Relaxed structures from a DFT study of an adlayer of atomic N on Si-terminated MnP-type RhSi(011) (axes b < a < c)

They can include metastable forms and reference structures, such as a clean host or a free molecule. Learned potentials proposed many of the starting structures, and made any amorphous part.

A slab (N16Rh48Si48), relaxed in rev-vdW-DF2 with the first 48 atoms held:
112
Lattice="13.2151 0 0 -5.5688 11.9845 0 0 0 22.5" pbc="T T F"
Si 12.645 1.027 6
Si 5.431 1.414 6
Si 7.949 4.023 6
Si 0.735 4.41 6
Si 3.253 7.019 6
Si 9.255 7.406 6
Si -1.443 10.016 6
Si 4.559 10.403 6
Rh 10.353 0.718 6.726
Rh 1.421 2.201 6.726
Rh 5.657 3.714 6.726
Rh 9.94 5.197 6.726
Rh 0.961 6.71 6.726
Rh 5.244 8.194 6.726
Rh -3.735 9.707 6.726
Rh 0.548 11.19 6.726
Rh 3.475 0.243 6.992
Rh 7.711 1.756 6.992
Rh -1.221 3.239 6.992
Rh 3.015 4.752 6.992
Rh 7.298 6.235 6.992
Rh -1.681 7.748 6.992
Rh 2.602 9.231 6.992
Rh 6.838 10.744 6.992
Si 3.701 2.543 7.718
Si 9.702 2.93 7.718
Si -0.995 5.539 7.718
Si 5.006 5.926 7.718
Si 7.524 8.535 7.718
Si 0.31 8.922 7.718
Si 2.828 11.531 7.718
Si -4.386 11.918 7.718
Si 0.161 2.173 8.795
Si 6.162 2.559 8.795
Si 8.68 5.169 8.795
Si 1.466 5.556 8.795
Si 3.984 8.165 8.795
Si -3.23 8.552 8.795
Si -0.712 11.161 8.795
Si 5.289 11.548 8.795
Rh 6.848 0.35 9.521
Rh 11.084 1.863 9.521
Rh 2.152 3.346 9.521
Rh 6.388 4.859 9.521
Rh -2.544 6.343 9.521
Rh 1.692 7.856 9.521
Rh 5.975 9.339 9.521
Rh -3.004 10.852 9.521
Rh -0.464 4.363 9.73
Rh 3.77 5.981 9.729
Rh 8.06 7.359 9.74
Rh 3.359 10.399 9.708
Rh 7.588 11.956 9.739
Rh 4.19 1.386 9.752
Rh 8.468 2.957 9.752
Rh -0.959 8.965 9.751
Si 9.123 0.722 10.431
Si 4.42 3.741 10.424
Si -0.28 6.726 10.407
Si 8.228 9.75 10.448
Si 10.516 4.033 10.528
Si 5.807 7.042 10.531
Si 1.078 10.04 10.454
Si 1.893 1.084 10.633
Si 5.534 0.299 11.524
Si 6.973 3.731 11.645
Si 9.463 6.257 11.645
Si 4.757 9.441 11.606
Si 11.504 0.951 11.699
Si 1.035 3.355 11.802
Si 2.3 6.909 11.795
Si -2.627 9.7 11.77
Rh 7.574 1.506 12.04
Rh 3.1 4.718 12.101
Rh -1.749 7.528 12.094
Rh 2.489 9.243 12.132
Rh 6.773 10.666 12.129
Rh 8.544 8.307 12.242
Rh 4.952 2.458 12.295
Rh 0.279 5.473 12.266
Rh 3.314 0.314 12.377
Rh -1.424 3.237 12.416
Rh 9.236 4.079 12.44
Rh 7.069 6.013 12.355
Rh -0.279 10.016 12.359
Rh 4.06 11.548 12.405
Rh 4.58 7.208 12.494
Rh 0.46 1.064 12.568
N 0.818 11.95 12.998
N 6.065 4.086 13.135
N 5.638 9.044 13.116
N 10.603 1.311 13.21
N 1.301 6.964 13.237
N -2.82 10.547 13.316
N 1.143 2.769 13.505
N 3.78 1.665 13.733
Si -1.587 5.807 13.661
N 7.758 11.46 13.696
N 10.703 4.377 13.816
Si 4.897 5.136 13.832
Si -4.402 10.121 13.847
Si 9.006 1.373 13.946
Si 2.792 3.061 13.892
Si 6.772 8.01 13.902
Si 0.143 8.061 13.871
Si 1.826 10.845 13.857
N 5.854 6.563 14.219
N 0.725 9.594 14.341
N -1.295 7.298 14.447
N 3.461 4.505 14.49
N 8.214 8.673 14.528
N 3.154 11.721 14.489

A slab (N16Rh48Si48), relaxed in rev-vdW-DF2 with the first 48 atoms held:
112
Lattice="13.2151 0 0 -5.5688 11.9845 0 0 0 22.5" pbc="T T F"
Si 12.645 1.027 6
Si 5.431 1.414 6
Si 7.949 4.023 6
Si 0.735 4.41 6
Si 3.253 7.019 6
Si 9.255 7.406 6
Si -1.443 10.016 6
Si 4.559 10.403 6
Rh 10.353 0.718 6.726
Rh 1.421 2.201 6.726
Rh 5.657 3.714 6.726
Rh 9.94 5.197 6.726
Rh 0.961 6.71 6.726
Rh 5.244 8.194 6.726
Rh -3.735 9.707 6.726
Rh 0.548 11.19 6.726
Rh 3.475 0.243 6.992
Rh 7.711 1.756 6.992
Rh -1.221 3.239 6.992
Rh 3.015 4.752 6.992
Rh 7.298 6.235 6.992
Rh -1.681 7.748 6.992
Rh 2.602 9.231 6.992
Rh 6.838 10.744 6.992
Si 3.701 2.543 7.718
Si 9.702 2.93 7.718
Si -0.995 5.539 7.718
Si 5.006 5.926 7.718
Si 7.524 8.535 7.718
Si 0.31 8.922 7.718
Si 2.828 11.531 7.718
Si -4.386 11.918 7.718
Si 0.161 2.173 8.795
Si 6.162 2.559 8.795
Si 8.68 5.169 8.795
Si 1.466 5.556 8.795
Si 3.984 8.165 8.795
Si -3.23 8.552 8.795
Si -0.712 11.161 8.795
Si 5.289 11.548 8.795
Rh 6.848 0.35 9.521
Rh 11.084 1.863 9.521
Rh 2.152 3.346 9.521
Rh 6.388 4.859 9.521
Rh -2.544 6.343 9.521
Rh 1.692 7.856 9.521
Rh 5.975 9.339 9.521
Rh -3.004 10.852 9.521
Rh 3.765 5.968 9.725
Rh -0.949 8.957 9.746
Rh 3.363 10.404 9.725
Rh 7.581 11.94 9.736
Rh 4.188 1.389 9.75
Rh 8.465 2.954 9.759
Rh -0.47 4.351 9.751
Rh 8.059 7.364 9.751
Si -0.255 6.723 10.434
Si 9.136 0.726 10.452
Si 4.39 3.748 10.455
Si 10.502 4.034 10.535
Si 5.787 7.057 10.541
Si 8.237 9.748 10.462
Si 1.055 10.074 10.48
Si 1.941 1.056 10.585
Si 0.74 3.072 11.544
Si 5.537 0.411 11.577
Si 6.961 3.705 11.597
Si 9.472 6.265 11.633
Si 4.761 9.438 11.633
Si 11.605 0.923 11.716
Si 2.306 7.019 11.821
Si -2.615 9.705 11.845
Rh 7.589 1.517 12.057
Rh -1.725 7.502 12.109
Rh 3.214 4.879 12.175
Rh 2.478 9.354 12.181
Rh 6.788 10.618 12.174
Rh 4.897 2.527 12.326
Rh 0.218 5.38 12.317
Rh 7.089 6.019 12.339
Rh 8.584 8.313 12.258
Rh 3.295 0.192 12.353
Rh 9.224 4.114 12.449
Rh -0.289 10.132 12.415
Rh 4.115 11.587 12.41
Rh 11.707 3.188 12.471
Rh 4.614 7.238 12.533
Rh 0.639 0.885 12.56
N 1.574 3.857 12.854
N 6.173 4.096 13.108
N 5.703 9.029 13.142
N 0.726 11.978 13.113
N 10.674 1.383 13.224
N 1.322 6.87 13.256
N -2.797 10.495 13.432
Si 2.831 3.014 13.745
Si -1.594 5.781 13.695
N 2.375 1.371 13.77
Si 0.187 8.018 13.815
N 7.7 11.384 13.795
Si 9.061 1.43 13.922
N 10.625 4.392 13.887
Si 5.029 5.096 13.876
Si 6.817 7.971 13.941
Si 1.866 10.945 13.878
Si -4.398 10.103 13.955
N 0.927 9.514 14.201
N 5.927 6.525 14.288
N -1.28 7.314 14.413
N 3.688 4.284 14.517
N 3.187 11.804 14.524
N 8.268 8.605 14.56

A slab (N20Rh48Si48), relaxed in rev-vdW-DF2 with the first 48 atoms held:
116
Lattice="13.2151 0 0 -5.5688 11.9845 0 0 0 22.5" pbc="T T F"
Si 12.645 1.027 6
Si 5.431 1.414 6
Si 7.949 4.023 6
Si 0.735 4.41 6
Si 3.253 7.019 6
Si 9.255 7.406 6
Si -1.443 10.016 6
Si 4.559 10.403 6
Rh 10.353 0.718 6.726
Rh 1.421 2.201 6.726
Rh 5.657 3.714 6.726
Rh 9.94 5.197 6.726
Rh 0.961 6.71 6.726
Rh 5.244 8.194 6.726
Rh -3.735 9.707 6.726
Rh 0.548 11.19 6.726
Rh 3.475 0.243 6.992
Rh 7.711 1.756 6.992
Rh -1.221 3.239 6.992
Rh 3.015 4.752 6.992
Rh 7.298 6.235 6.992
Rh -1.681 7.748 6.992
Rh 2.602 9.231 6.992
Rh 6.838 10.744 6.992
Si 3.701 2.543 7.718
Si 9.702 2.93 7.718
Si -0.995 5.539 7.718
Si 5.006 5.926 7.718
Si 7.524 8.535 7.718
Si 0.31 8.922 7.718
Si 2.828 11.531 7.718
Si -4.386 11.918 7.718
Si 0.161 2.173 8.795
Si 6.162 2.559 8.795
Si 8.68 5.169 8.795
Si 1.466 5.556 8.795
Si 3.984 8.165 8.795
Si -3.23 8.552 8.795
Si -0.712 11.161 8.795
Si 5.289 11.548 8.795
Rh 6.848 0.35 9.521
Rh 11.084 1.863 9.521
Rh 2.152 3.346 9.521
Rh 6.388 4.859 9.521
Rh -2.544 6.343 9.521
Rh 1.692 7.856 9.521
Rh 5.975 9.339 9.521
Rh -3.004 10.852 9.521
Rh 4.217 1.385 9.74
Rh 8.48 2.961 9.716
Rh -0.506 4.366 9.691
Rh 3.723 5.967 9.71
Rh 8.063 7.385 9.732
Rh 3.355 10.367 9.739
Rh 7.584 11.944 9.748
Rh -0.946 8.962 9.777
Si 4.424 3.778 10.343
Si 9.184 0.731 10.353
Si -0.373 6.797 10.514
Si 5.718 7.069 10.477
Si 8.232 9.751 10.506
Si 1.068 10.074 10.549
Si 2.006 0.943 10.598
Si 10.513 3.986 10.624
Si 0.879 3.344 11.492
Si 5.696 0.48 11.593
Si 1.948 6.575 11.563
Si 11.885 1.197 11.727
Si 9.843 6.383 11.735
Si 4.771 9.254 11.704
Si -2.443 9.936 11.848
Rh 7.72 1.517 11.982
Rh 2.851 4.445 11.997
Rh 5.165 2.707 12.174
Rh 2.498 9.271 12.248
Rh 6.817 10.786 12.173
Rh 4.138 11.51 12.228
N 8.642 5.181 12.31
Rh 0.022 5.282 12.261
Rh 6.835 6.232 12.299
Rh 8.628 8.274 12.253
Rh 3.538 0.37 12.381
N -0.007 2.18 12.425
Rh 4.21 6.928 12.429
Rh -1.411 7.955 12.503
Si 7.721 3.717 12.555
Rh -0.115 10.329 12.578
N -1.975 6.004 12.951
Rh 1.071 0.578 13.06
N 10.837 1.16 13.076
N 6.185 4.26 13.072
N 2.041 7.423 13.072
N 6.482 0.115 13.16
Rh 10.22 4.278 13.237
N 5.717 9.358 13.16
N -3.181 10.757 13.293
N 8.719 2.857 13.694
Si 3.387 3.026 13.731
N 2.613 1.518 13.806
Si 6.662 8.104 13.838
Si 9.396 1.314 13.941
Si 4.964 5.161 13.905
Si 0.726 8.175 13.934
Si 2.188 11.243 13.933
Si -4.589 10.055 13.993
N 7.509 11.381 13.997
Rh -0.727 3.27 14.052
N 1.414 9.716 14.147
N 5.752 6.693 14.169
N 0.327 4.887 14.254
Si -1.076 5.907 14.534
N 8.185 8.512 14.52
N -0.622 7.56 14.703
N 3.855 4.253 14.795
N 8.801 0.094 14.931
N -2.031 4.415 14.973

A slab (N20Rh48Si48), relaxed in rev-vdW-DF2 with the first 48 atoms held:
116
Lattice="13.2151 0 0 -5.5688 11.9845 0 0 0 22.5" pbc="T T F"
Si 12.645 1.027 6
Si 5.431 1.414 6
Si 7.949 4.023 6
Si 0.735 4.41 6
Si 3.253 7.019 6
Si 9.255 7.406 6
Si -1.443 10.016 6
Si 4.559 10.403 6
Rh 10.353 0.718 6.726
Rh 1.421 2.201 6.726
Rh 5.657 3.714 6.726
Rh 9.94 5.197 6.726
Rh 0.961 6.71 6.726
Rh 5.244 8.194 6.726
Rh -3.735 9.707 6.726
Rh 0.548 11.19 6.726
Rh 3.475 0.243 6.992
Rh 7.711 1.756 6.992
Rh -1.221 3.239 6.992
Rh 3.015 4.752 6.992
Rh 7.298 6.235 6.992
Rh -1.681 7.748 6.992
Rh 2.602 9.231 6.992
Rh 6.838 10.744 6.992
Si 3.701 2.543 7.718
Si 9.702 2.93 7.718
Si -0.995 5.539 7.718
Si 5.006 5.926 7.718
Si 7.524 8.535 7.718
Si 0.31 8.922 7.718
Si 2.828 11.531 7.718
Si -4.386 11.918 7.718
Si 0.161 2.173 8.795
Si 6.162 2.559 8.795
Si 8.68 5.169 8.795
Si 1.466 5.556 8.795
Si 3.984 8.165 8.795
Si -3.23 8.552 8.795
Si -0.712 11.161 8.795
Si 5.289 11.548 8.795
Rh 6.848 0.35 9.521
Rh 11.084 1.863 9.521
Rh 2.152 3.346 9.521
Rh 6.388 4.859 9.521
Rh -2.544 6.343 9.521
Rh 1.692 7.856 9.521
Rh 5.975 9.339 9.521
Rh -3.004 10.852 9.521
Rh 4.223 1.383 9.716
Rh 8.458 2.912 9.686
Rh 3.763 5.956 9.719
Rh -0.958 8.95 9.725
Rh 3.347 10.364 9.73
Rh -0.474 4.4 9.769
Rh 8.046 7.383 9.756
Rh 7.588 11.954 9.775
Si 9.151 0.747 10.428
Si 4.432 3.746 10.365
Si 1.993 0.996 10.531
Si -0.311 6.765 10.473
Si 5.72 7.086 10.525
Si 8.156 9.771 10.541
Si 1.065 10.063 10.47
Si 10.512 3.979 10.587
Si 0.953 3.457 11.526
Si 7.232 3.87 11.625
Si 2.235 6.727 11.58
Si 4.69 9.341 11.618
Si 5.661 0.393 11.651
Si 9.524 6.304 11.658
Si 11.883 1.254 11.82
Si -2.68 9.848 11.826
Rh 7.605 1.624 12.015
Rh 2.959 4.541 12.041
N 8.537 4.934 12.142
Rh 5.029 2.585 12.217
Rh -1.644 7.764 12.24
Rh 6.612 10.815 12.204
Rh 3.761 11.345 12.242
Rh 3.42 0.308 12.306
Rh 8.52 8.305 12.276
Rh 2.271 9.045 12.251
Rh -0.329 10.151 12.31
N 0.099 2.235 12.381
Rh 0.251 5.462 12.375
Rh 6.87 6.198 12.352
Rh 4.417 7.161 12.561
N 6.098 4.188 12.948
Rh 0.98 0.553 13.036
N -2.579 6.095 12.994
Rh 9.975 3.892 13.133
N 1.413 7.192 13.058
N 5.49 9.058 13.171
N 0.822 11.913 13.186
N 11.065 1.885 13.303
N -3.294 10.727 13.294
N 8.545 2.585 13.602
Si 3.275 2.985 13.749
Si 9.551 1.207 13.77
N 2.542 1.453 13.782
Rh -0.787 3.422 13.881
Si 4.951 5.025 13.92
Si 6.608 7.998 13.928
Si 0.4 8.295 13.931
Si 8.49 10.071 14.007
Si 2.04 10.994 13.954
N 7.374 11.406 13.99
N 0.027 5.11 14.313
N 5.739 6.535 14.266
Si -1.527 5.989 14.379
N -1.104 7.692 14.444
N 1.582 9.435 14.436
N 3.47 11.75 14.482
N 8.054 8.563 14.611
N 10.949 4.364 14.829
N 3.864 4.125 14.851

A slab (N20Rh48Si48), relaxed in rev-vdW-DF2 with the first 48 atoms held:
116
Lattice="13.2151 0 0 -5.5688 11.9845 0 0 0 22.5" pbc="T T F"
Si 12.645 1.027 6
Si 5.431 1.414 6
Si 7.949 4.023 6
Si 0.735 4.41 6
Si 3.253 7.019 6
Si 9.255 7.406 6
Si -1.443 10.016 6
Si 4.559 10.403 6
Rh 10.353 0.718 6.726
Rh 1.421 2.201 6.726
Rh 5.657 3.714 6.726
Rh 9.94 5.197 6.726
Rh 0.961 6.71 6.726
Rh 5.244 8.194 6.726
Rh -3.735 9.707 6.726
Rh 0.548 11.19 6.726
Rh 3.475 0.243 6.992
Rh 7.711 1.756 6.992
Rh -1.221 3.239 6.992
Rh 3.015 4.752 6.992
Rh 7.298 6.235 6.992
Rh -1.681 7.748 6.992
Rh 2.602 9.231 6.992
Rh 6.838 10.744 6.992
Si 3.701 2.543 7.718
Si 9.702 2.93 7.718
Si -0.995 5.539 7.718
Si 5.006 5.926 7.718
Si 7.524 8.535 7.718
Si 0.31 8.922 7.718
Si 2.828 11.531 7.718
Si -4.386 11.918 7.718
Si 0.161 2.173 8.795
Si 6.162 2.559 8.795
Si 8.68 5.169 8.795
Si 1.466 5.556 8.795
Si 3.984 8.165 8.795
Si -3.23 8.552 8.795
Si -0.712 11.161 8.795
Si 5.289 11.548 8.795
Rh 6.848 0.35 9.521
Rh 11.084 1.863 9.521
Rh 2.152 3.346 9.521
Rh 6.388 4.859 9.521
Rh -2.544 6.343 9.521
Rh 1.692 7.856 9.521
Rh 5.975 9.339 9.521
Rh -3.004 10.852 9.521
Rh 3.733 5.905 9.636
Rh 4.23 1.377 9.723
Rh 8.437 2.92 9.689
Rh -0.974 8.921 9.697
Rh 3.357 10.378 9.727
Rh -0.446 4.413 9.796
Rh 8.012 7.392 9.775
Rh 7.582 11.957 9.763
Si 9.139 0.772 10.443
Si 4.437 3.701 10.368
Si 1.073 10.054 10.439
Si 1.994 1.012 10.539
Si -0.279 6.733 10.538
Si 8.167 9.79 10.507
Si 10.509 3.956 10.566
Si 5.626 7.114 10.554
Si 0.975 3.392 11.542
Si 7.355 4.046 11.607
Si 9.491 6.476 11.564
Si 2.27 6.838 11.639
Si 4.737 9.42 11.643
Si 5.698 0.31 11.697
Si 11.822 1.225 11.845
Si -2.761 9.798 11.891
Rh 7.71 1.771 12.127
Rh 5.069 2.584 12.244
Rh 3.629 5.012 12.16
N 8.612 5.17 12.249
Rh -1.775 7.542 12.222
Rh -0.435 10.011 12.191
Rh 6.638 10.828 12.241
Rh 3.73 11.368 12.247
Rh 3.449 0.3 12.293
Rh 8.47 8.402 12.31
Rh 2.229 9.139 12.289
N -0.012 2.24 12.387
Rh 6.828 6.305 12.375
Rh 0.291 5.487 12.513
Rh 4.462 7.402 12.674
N 1.978 4.026 12.818
N 6.182 4.201 12.937
Rh 9.696 3.627 12.967
Rh 1.032 0.621 13.053
N 1.394 7.251 13.134
N 6.596 0.428 13.189
N 10.955 1.857 13.328
N 5.584 9.142 13.262
N -3.265 10.791 13.331
N 2.661 1.508 13.695
Rh -0.988 3.526 13.721
Si 3.179 3.157 13.773
Si 0.19 8.315 13.789
Si 9.547 1.073 13.938
N 8.462 2.432 13.878
Si 1.959 11.161 13.905
Si 6.67 8.046 14.043
N 7.415 11.488 14.012
Si 5.184 4.987 14.109
N 1.085 9.736 14.14
Si -4.691 10.149 14.063
Si -1.499 6.058 14.202
N 10.676 4.654 14.31
N 5.852 6.554 14.379
N -0.077 5.079 14.485
N -1.275 7.735 14.453
N 3.454 11.597 14.605
N 8.124 8.636 14.684
N 4.039 4.072 14.916

A slab (N21Rh48Si48), relaxed in rev-vdW-DF2 with the first 48 atoms held:
117
Lattice="13.2151 0 0 -5.5688 11.9845 0 0 0 22.5" pbc="T T F"
Si 12.645 1.027 6
Si 5.431 1.414 6
Si 7.949 4.023 6
Si 0.735 4.41 6
Si 3.253 7.019 6
Si 9.255 7.406 6
Si -1.443 10.016 6
Si 4.559 10.403 6
Rh 10.353 0.718 6.726
Rh 1.421 2.201 6.726
Rh 5.657 3.714 6.726
Rh 9.94 5.197 6.726
Rh 0.961 6.71 6.726
Rh 5.244 8.194 6.726
Rh -3.735 9.707 6.726
Rh 0.548 11.19 6.726
Rh 3.475 0.243 6.992
Rh 7.711 1.756 6.992
Rh -1.221 3.239 6.992
Rh 3.015 4.752 6.992
Rh 7.298 6.235 6.992
Rh -1.681 7.748 6.992
Rh 2.602 9.231 6.992
Rh 6.838 10.744 6.992
Si 3.701 2.543 7.718
Si 9.702 2.93 7.718
Si -0.995 5.539 7.718
Si 5.006 5.926 7.718
Si 7.524 8.535 7.718
Si 0.31 8.922 7.718
Si 2.828 11.531 7.718
Si -4.386 11.918 7.718
Si 0.161 2.173 8.795
Si 6.162 2.559 8.795
Si 8.68 5.169 8.795
Si 1.466 5.556 8.795
Si 3.984 8.165 8.795
Si -3.23 8.552 8.795
Si -0.712 11.161 8.795
Si 5.289 11.548 8.795
Rh 6.848 0.35 9.521
Rh 11.084 1.863 9.521
Rh 2.152 3.346 9.521
Rh 6.388 4.859 9.521
Rh -2.544 6.343 9.521
Rh 1.692 7.856 9.521
Rh 5.975 9.339 9.521
Rh -3.004 10.852 9.521
Rh 4.241 1.437 9.739
Rh 8.465 2.944 9.714
Rh 3.751 5.945 9.694
Rh -0.938 8.948 9.714
Rh 3.35 10.371 9.746
Rh 7.571 11.922 9.693
Rh -0.452 4.375 9.816
Rh 8.075 7.434 9.806
Si 1.948 1.006 10.439
Si 9.154 0.747 10.452
Si 4.486 3.736 10.461
Si -0.357 6.776 10.515
Si 5.787 7.019 10.459
Si 8.27 9.781 10.51
Si 1.031 10.081 10.523
Si 10.533 3.942 10.602
Si 9.422 6.323 11.524
Si 5.62 0.582 11.597
Si 2.107 6.78 11.573
Si 4.679 9.215 11.64
Si 0.709 3.143 11.699
Si 7.092 4.07 11.666
Si 11.625 1.001 11.9
Rh 7.637 1.716 12.048
Rh 2.949 4.628 11.972
Rh 6.623 10.626 12.07
Rh 3.329 0.382 12.205
N 8.385 5.124 12.188
Rh 0.267 5.446 12.334
Rh 4.28 6.9 12.304
Rh -1.576 8.042 12.329
Rh 2.285 9.105 12.29
Rh 3.877 11.314 12.264
N -0.05 1.756 12.448
Rh 8.764 8.61 12.429
Rh 4.978 2.724 12.491
Rh 6.995 6.617 12.48
Rh -0.208 10.391 12.533
Si -2.604 10.143 12.7
Rh 9.643 3.663 12.949
N 5.673 8.332 12.877
N 6.093 4.53 13.023
N -3.061 6.852 12.98
N 6.479 0.211 13.136
N 1.72 3.498 13.08
N 1.377 7.189 13.135
Rh 0.901 0.069 13.327
N 10.839 1.875 13.319
Rh -1.038 3.43 13.67
N 8.301 2.499 13.798
Si 2.932 2.601 13.85
Si 2.032 11.091 13.848
N 2.493 0.96 13.925
Si 9.402 1.154 13.933
Si 0.247 8.224 13.891
N -3.842 10.127 13.942
Si 4.734 4.923 13.985
N 6.954 11.147 13.993
N -0.416 5.188 14.109
Si -1.913 6.167 14.129
N 1.113 9.673 14.177
N 10.607 4.517 14.382
Si 7.753 9.647 14.41
Si 5.961 7.619 14.452
N -1.249 7.745 14.528
N 4.185 3.423 14.605
N 3.424 11.663 14.631
N 4.746 6.464 14.686
N 7.069 8.457 15.354

A slab (N21Rh48Si48), relaxed in rev-vdW-DF2 with the first 48 atoms held:
117
Lattice="13.2151 0 0 -5.5688 11.9845 0 0 0 22.5" pbc="T T F"
Si 12.645 1.027 6
Si 5.431 1.414 6
Si 7.949 4.023 6
Si 0.735 4.41 6
Si 3.253 7.019 6
Si 9.255 7.406 6
Si -1.443 10.016 6
Si 4.559 10.403 6
Rh 10.353 0.718 6.726
Rh 1.421 2.201 6.726
Rh 5.657 3.714 6.726
Rh 9.94 5.197 6.726
Rh 0.961 6.71 6.726
Rh 5.244 8.194 6.726
Rh -3.735 9.707 6.726
Rh 0.548 11.19 6.726
Rh 3.475 0.243 6.992
Rh 7.711 1.756 6.992
Rh -1.221 3.239 6.992
Rh 3.015 4.752 6.992
Rh 7.298 6.235 6.992
Rh -1.681 7.748 6.992
Rh 2.602 9.231 6.992
Rh 6.838 10.744 6.992
Si 3.701 2.543 7.718
Si 9.702 2.93 7.718
Si -0.995 5.539 7.718
Si 5.006 5.926 7.718
Si 7.524 8.535 7.718
Si 0.31 8.922 7.718
Si 2.828 11.531 7.718
Si -4.386 11.918 7.718
Si 0.161 2.173 8.795
Si 6.162 2.559 8.795
Si 8.68 5.169 8.795
Si 1.466 5.556 8.795
Si 3.984 8.165 8.795
Si -3.23 8.552 8.795
Si -0.712 11.161 8.795
Si 5.289 11.548 8.795
Rh 6.848 0.35 9.521
Rh 11.084 1.863 9.521
Rh 2.152 3.346 9.521
Rh 6.388 4.859 9.521
Rh -2.544 6.343 9.521
Rh 1.692 7.856 9.521
Rh 5.975 9.339 9.521
Rh -3.004 10.852 9.521
Rh 3.723 5.902 9.636
Rh 4.232 1.374 9.72
Rh 8.445 2.958 9.67
Rh -0.976 8.909 9.742
Rh 3.398 10.418 9.653
Rh 7.586 11.95 9.727
Rh -0.468 4.386 9.797
Rh 8.017 7.389 9.768
Si 9.107 0.78 10.311
Si 1.042 10.063 10.291
Si 4.402 3.718 10.411
Si -0.289 6.705 10.546
Si 5.619 7.113 10.481
Si 8.24 9.777 10.473
Si 2.047 0.967 10.609
Si 10.519 3.892 10.669
Si 0.921 3.31 11.541
Si 9.419 6.365 11.573
Si 7.244 4.035 11.671
Si 4.93 9.507 11.669
Si 5.949 0.238 11.79
Si 11.808 1.169 11.814
Si 2.163 6.995 11.895
Si -2.616 9.762 11.896
Rh 7.672 1.732 11.998
Rh 2.572 9.319 11.975
Rh 3.642 5.206 12.237
Rh -1.852 7.446 12.23
Rh 6.879 10.844 12.216
Rh 4.272 11.745 12.164
Rh 5.078 2.604 12.272
N 8.528 5.104 12.325
Rh 6.66 6.361 12.341
Rh 8.551 8.384 12.282
Rh -0.247 9.857 12.3
Rh 3.717 0.237 12.37
N -0.062 2.159 12.449
Rh 0.084 5.363 12.523
N 1.929 4.091 12.735
N 1.48 11.074 12.687
Rh 1.247 0.645 12.999
Rh 9.595 3.448 13.002
N 6.074 4.256 13.008
Rh 4.298 7.671 13.058
N 1.058 7.029 13.238
N 10.634 1.538 13.338
N 5.748 9.373 13.286
N -3.075 10.793 13.319
N 2.849 1.594 13.615
Si 3.141 3.297 13.731
N 8.182 2.324 13.842
Rh -1.159 3.328 13.791
N 2.978 8.96 13.847
Si 6.773 8.151 13.973
Si -4.509 10.162 14.04
N 7.629 11.525 13.986
Si 9.096 0.861 14.124
Si 0.001 8.122 14.068
Si 5.145 5.132 14.168
Si -1.711 5.855 14.208
Si 1.996 10.418 14.302
N 10.5 4.428 14.417
N 5.808 6.731 14.364
N -0.267 4.894 14.475
N -1.555 7.521 14.467
N 8.261 8.643 14.63
N 0.471 9.638 14.619
N 3.888 4.297 14.89
N 2.921 11.611 15.049

A slab (N22Rh48Si48), relaxed in rev-vdW-DF2 with the first 48 atoms held:
118
Lattice="13.2151 0 0 -5.5688 11.9845 0 0 0 22.5" pbc="T T F"
Si 12.645 1.027 6
Si 5.431 1.414 6
Si 7.949 4.023 6
Si 0.735 4.41 6
Si 3.253 7.019 6
Si 9.255 7.406 6
Si -1.443 10.016 6
Si 4.559 10.403 6
Rh 10.353 0.718 6.726
Rh 1.421 2.201 6.726
Rh 5.657 3.714 6.726
Rh 9.94 5.197 6.726
Rh 0.961 6.71 6.726
Rh 5.244 8.194 6.726
Rh -3.735 9.707 6.726
Rh 0.548 11.19 6.726
Rh 3.475 0.243 6.992
Rh 7.711 1.756 6.992
Rh -1.221 3.239 6.992
Rh 3.015 4.752 6.992
Rh 7.298 6.235 6.992
Rh -1.681 7.748 6.992
Rh 2.602 9.231 6.992
Rh 6.838 10.744 6.992
Si 3.701 2.543 7.718
Si 9.702 2.93 7.718
Si -0.995 5.539 7.718
Si 5.006 5.926 7.718
Si 7.524 8.535 7.718
Si 0.31 8.922 7.718
Si 2.828 11.531 7.718
Si -4.386 11.918 7.718
Si 0.161 2.173 8.795
Si 6.162 2.559 8.795
Si 8.68 5.169 8.795
Si 1.466 5.556 8.795
Si 3.984 8.165 8.795
Si -3.23 8.552 8.795
Si -0.712 11.161 8.795
Si 5.289 11.548 8.795
Rh 6.848 0.35 9.521
Rh 11.084 1.863 9.521
Rh 2.152 3.346 9.521
Rh 6.388 4.859 9.521
Rh -2.544 6.343 9.521
Rh 1.692 7.856 9.521
Rh 5.975 9.339 9.521
Rh -3.004 10.852 9.521
Rh 8.44 2.92 9.68
Rh 3.755 5.903 9.656
Rh -0.933 8.963 9.738
Rh 3.357 10.381 9.735
Rh 7.584 11.922 9.749
Rh 4.236 1.4 9.783
Rh -0.46 4.382 9.764
Rh 8.028 7.388 9.792
Si 9.157 0.763 10.437
Si 4.486 3.685 10.493
Si -0.307 6.75 10.47
Si 5.678 7.071 10.537
Si 8.193 9.736 10.465
Si 1.072 10.099 10.453
Si 2.031 0.963 10.608
Si 10.524 3.935 10.614
Si 0.849 3.209 11.543
Si 9.426 6.368 11.543
Si 7.287 3.984 11.562
Si 2.295 6.83 11.559
Si 4.67 9.328 11.63
Si 5.668 0.468 11.698
Si -2.614 10.041 11.766
Si 11.599 1.084 11.91
Rh 7.729 1.695 12.099
Rh 3.217 4.798 12.086
N 8.508 5.071 12.217
Rh -1.52 7.909 12.202
Rh 2.258 9.119 12.236
Rh 6.611 10.648 12.156
N -0.163 2.043 12.307
Rh 0.31 5.462 12.297
Rh 3.874 11.388 12.252
Rh 6.951 6.416 12.386
Rh 8.685 8.571 12.387
Rh -0.366 10.235 12.406
Rh 4.883 2.497 12.571
Rh 4.442 7.218 12.614
Rh 0.995 0.424 12.754
N 6.152 4.122 12.848
N 1.788 3.666 12.931
Rh 9.688 3.637 13.049
N -3.021 6.885 13.003
N 1.414 7.164 13.048
N 6.772 0.175 13.087
N 5.438 8.993 13.238
N -3.623 10.46 13.23
Rh 3.602 0.142 13.394
N 10.902 1.889 13.413
Rh -0.986 3.484 13.667
Si 5.01 4.945 13.814
N 8.379 2.449 13.885
Si 2.865 2.761 13.888
Si 0.433 8.287 13.916
N 7.218 11.536 13.938
Si 9.494 1.125 14.03
Si 2.147 11.008 13.976
N -0.334 5.222 14.107
Si -1.819 6.22 14.124
Si 6.516 7.975 14.143
N -0.859 11.02 14.145
N 2.206 1.227 14.219
Si 8.15 10.11 14.2
N 5.668 6.449 14.343
N 10.678 4.577 14.406
N -1.119 7.812 14.404
N 1.613 9.452 14.357
N 4.183 3.616 14.543
N 3.559 11.617 14.687
N 7.711 8.729 15.043
